Relaxed structures from a DFT study of C on O's site next to Ge on Si's site in SiO2 (P3221)

They can include metastable forms, forms that only their symmetry keeps from distorting, and reference structures, such as a clean host or a free molecule. Many lattices were held, and may come from another functional. Learned potentials proposed many of the starting structures, and made any amorphous part.

A supercell with the defect (1 C, 1 Ge, 95 O and 47 Si atoms, net moment 2 μB), relaxed in HSE06:
144
Lattice="-12.2981 4.2602 0 -2.4596 -12.7805 0 7.3788 4.2602 10.8321" pbc="T T T"
Si -6.05 -10.508 0.011
Si -8.53 -6.266 0.023
Ge -13.488 -6.084 0.078
O -4.591 -10.266 0.648
O -2.195 -6.017 0.632
O -9.566 -1.795 0.647
O -4.632 -1.797 0.648
O -12.008 2.489 0.643
O -7.062 2.466 0.632
O -7.081 -6.002 0.67
O -11.891 -5.808 0.698
O -12.03 -2.527 1.145
O -2.172 -2.523 1.145
O -9.521 -6.768 1.194
O -4.635 -6.753 1.161
O -7.096 -2.506 1.151
O -9.538 1.787 1.157
O -4.594 1.782 1.176
O -2.143 -10.91 1.416
Si -10.969 -6.474 1.84
Si -6.08 -6.513 1.826
Si -1.187 -6.537 1.782
Si -8.546 -2.265 1.804
Si -3.621 -2.28 1.808
Si -10.997 2.001 1.801
Si -6.06 1.994 1.804
Si -3.663 -10.719 1.891
O -11.578 -7.859 2.396
O -1.696 -7.925 2.426
O -11.499 0.611 2.439
O -6.57 0.611 2.45
O -6.6 -7.895 2.466
O -9.047 -3.642 2.468
O -4.13 -3.647 2.49
O -1.737 0.668 2.484
O -1.084 -5.414 2.943
O -3.685 -9.582 3.038
O -6 -5.404 2.995
O -8.463 -1.131 2.95
O -3.552 -1.149 2.957
O 1.357 -1.135 2.956
O -6.018 3.122 2.955
O -10.856 -5.441 3.075
Si -7.543 -8.526 3.613
Si -2.636 -8.498 3.608
Si -5.08 -4.256 3.645
Si -0.145 -4.276 3.589
Si -7.522 0.002 3.601
Si -2.644 -0.006 3.629
Si -10.009 4.28 3.58
Si -9.936 -4.26 3.661
O -3.492 -7.285 4.209
O -1.07 -3.126 4.232
O -8.457 1.147 4.236
O -8.489 -7.392 4.253
O -10.871 -3.125 4.309
O -6.028 -3.116 4.274
O -3.596 1.1 4.306
O 1.361 1.138 4.264
O -9.046 3.655 4.716
O -1.712 -9.145 4.763
O -8.968 -4.859 4.804
O -4.173 -4.858 4.838
O 0.78 -4.893 4.759
O -6.598 -0.616 4.77
O -1.677 -0.63 4.758
O -4.159 3.62 4.773
Si -8.527 -6.278 5.42
Si -3.607 -6.245 5.425
Si 1.309 -6.249 5.444
Si -6.086 -1.991 5.429
Si -1.143 -2.007 5.392
Si -3.65 2.246 5.44
Si -8.54 2.281 5.381
Si 1.276 2.26 5.415
O 0.303 -1.755 6.05
O -7.09 2.539 6.032
O -7.062 -6.105 6.057
O -2.174 -5.986 6.106
O -4.625 -1.767 6.07
O -9.558 -1.703 6.127
O -2.196 2.486 6.086
O 2.724 2.514 6.073
O -4.602 -6.889 6.521
O -2.146 -2.509 6.548
O 2.755 -2.476 6.544
O 0.286 -6.756 6.582
O -7.093 -2.458 6.6
O 0.269 1.747 6.564
O -4.657 1.767 6.605
O -7.101 6.037 6.566
Si -6.05 -6.661 7.177
Si -1.159 -6.51 7.244
Si -3.599 -2.3 7.195
Si 1.309 -2.244 7.212
Si -6.124 2.015 7.212
Si -1.177 1.978 7.229
Si 3.747 2.021 7.218
Si -8.539 -2.221 7.266
O -4.077 -3.733 7.766
O -6.683 0.636 7.825
O -4.145 4.758 7.823
O -1.686 -7.894 7.875
O 3.256 -7.878 7.888
O 0.79 -3.622 7.867
O -1.697 0.592 7.866
O 3.244 0.642 7.878
O -5.915 -5.57 8.351
O -1.061 -5.401 8.409
O -3.532 -1.216 8.393
O 1.384 -1.125 8.371
O -6.072 3.105 8.401
O -1.076 3.091 8.393
O 3.829 3.147 8.371
O 3.843 -5.4 8.466
Si -5.001 -4.383 8.921
Si 2.314 -8.514 9.034
Si -0.126 -4.252 9.038
Si -2.619 -0.045 9.029
Si 2.294 0.028 9.028
Si -7.604 0.105 9.04
Si -5.086 4.216 9.02
Si -0.149 4.241 9.03
C -6.087 -3.121 9.584
O 3.717 -2.996 9.586
O 1.335 1.165 9.642
O 1.388 -7.377 9.693
O -1.066 -3.128 9.699
O -3.564 1.092 9.666
O -5.98 5.394 9.653
O -1.103 5.36 9.683
O -4.069 -4.907 10.131
O 0.822 -4.87 10.187
O -1.675 -0.637 10.193
O 3.199 -0.547 10.236
O -4.152 3.594 10.175
O 0.794 3.649 10.198
O 5.705 3.621 10.181
O -6.688 -0.305 10.306
Si 3.718 -1.954 10.825
Si -3.637 2.214 10.824
Si 6.219 2.239 10.824
Si 1.291 2.255 10.83
Si -1.14 6.497 10.825
